Relaxed crystal structures

Mo2Ga5 (P4/mbm), relaxed in r2SCAN:
{"group": "P4/mbm", "cell": {"a": 9.044, "c": 2.713}, "sites": [["Mo", "4g", 0.1796, 0.6796, 0], ["Ga", "2c", 0, 0.5, 0.5], ["Ga", "8j", 0.0579, 0.1992, 0.5]]}
